Relaxed structures: In0.625Ga0.375As/In0.5625Al0.4375As on In0.625Al0.375As(001)

Each layer is strained to the substrate's lattice, and an alloy is one quasirandom cell.

Bulk In0.5625Al0.4375As, strained in its (001) plane (7 Al, 16 As and 9 In atoms), relaxed in r2SCAN+rVV10:
32
Lattice="8.3835 0 0 0 8.3835 0 0 0 11.7191" pbc="T T T"
Al 4.227 4.224 0.78
In 8.348 4.225 0.788
In 4.228 8.346 0.787
In 8.345 8.342 0.793
As 2.195 4.306 2.174
As 6.187 4.193 2.288
As 2.096 8.277 2.315
As 6.285 0 2.429
In 2.111 2.147 3.689
Al 6.271 2.144 3.696
Al 2.112 6.239 3.681
Al 6.271 6.241 3.688
As 4.192 6.186 5.039
As 8.382 6.173 5.013
As 8.274 2.202 5.125
As 4.302 2.193 5.153
Al 4.223 4.226 6.537
Al 8.351 4.224 6.532
In 4.227 8.347 6.538
In 8.344 8.346 6.535
As 2.097 4.195 7.827
As 6.286 4.308 7.942
As 2.103 0.004 8.03
As 6.275 8.281 8.146
In 2.12 2.158 9.495
In 6.268 2.156 9.496
In 2.118 6.232 9.494
Al 6.271 6.238 9.495
As 8.277 6.274 10.898
As 0.003 2.1 11.015
As 4.305 6.174 10.988
As 4.194 2.202 11.104

A superlattice of the two layers (11 Al, 48 As, 7 Ga and 30 In atoms), relaxed in r2SCAN:
96
Lattice="8.3835 0 0 0 8.3835 0 0 0 35.3436" pbc="T T T"
In 0 4.213 0.716
Ga 4.204 4.213 0.686
In 4.198 8.365 0.733
In 8.38 8.361 0.676
As 2.216 4.194 2.142
As 6.177 4.215 2.139
As 2.081 0 2.26
As 6.305 8.368 2.257
In 6.252 2.137 3.725
In 2.137 2.135 3.77
In 2.138 6.251 3.773
In 6.252 6.253 3.764
As 8.362 2.207 5.259
As 8.371 6.179 5.273
As 4.219 2.093 5.371
As 4.211 6.293 5.387
Ga 4.227 0.004 6.729
In 8.336 0.004 6.704
Ga 4.222 4.189 6.708
Ga 8.345 4.189 6.696
As 2.089 4.19 7.962
As 2.193 0.001 8.07
As 6.284 4.191 8.128
As 6.178 0 8.239
In 2.124 2.133 9.553
Ga 6.248 2.132 9.553
In 2.124 6.25 9.554
Ga 6.248 6.25 9.556
As 8.28 2.087 10.935
As 8.279 6.295 10.941
As 4.286 2.206 11.041
As 4.287 6.174 11.048
In 4.23 0.002 12.477
In 8.338 0.003 12.516
Ga 4.238 4.186 12.5
In 8.348 4.188 12.482
As 2.197 4.187 13.893
As 2.114 0.002 14.005
As 6.194 4.178 13.977
As 6.262 0.012 14.092
In 2.145 2.129 15.531
In 2.147 6.252 15.522
In 6.244 2.131 15.602
In 6.245 6.252 15.555
As 0.005 6.278 17.022
As 0.021 2.098 17.061
As 4.173 2.188 17.203
As 4.195 6.194 17.165
Al 4.201 4.207 18.603
In 8.374 4.204 18.588
In 4.202 8.367 18.646
In 8.372 8.363 18.6
As 2.191 4.285 20.012
As 6.195 4.19 20.071
As 6.3 0.003 20.225
As 2.083 8.293 20.168
In 2.108 2.149 21.538
Al 6.278 2.146 21.49
Al 2.108 6.235 21.493
Al 6.278 6.239 21.476
As 4.2 6.184 22.83
As 8.378 6.169 22.81
As 8.262 2.201 22.938
As 4.318 2.193 22.958
Al 4.23 4.227 24.329
Al 8.349 4.225 24.326
In 4.233 8.342 24.332
In 8.34 8.34 24.33
As 2.097 4.197 25.606
As 6.29 4.311 25.727
As 2.104 0.005 25.816
As 6.277 8.281 25.94
In 2.117 2.164 27.274
In 6.275 2.162 27.276
In 2.116 6.229 27.273
Al 6.277 6.234 27.273
As 4.309 6.16 28.747
As 8.276 6.267 28.677
As 0.003 2.104 28.801
As 4.197 2.214 28.869
In 4.232 8.342 30.23
Al 4.232 4.228 30.272
In 8.343 4.227 30.296
In 8.338 8.337 30.285
As 2.203 4.316 31.659
As 6.179 4.197 31.797
As 2.118 8.264 31.758
As 6.256 8.382 31.895
In 2.137 2.129 33.118
Al 6.25 2.128 33.176
Al 2.135 6.256 33.155
Al 6.254 6.26 33.179
As 0.011 6.265 34.433
As 8.3 2.115 34.512
As 4.278 2.182 34.639
As 4.187 6.205 34.561
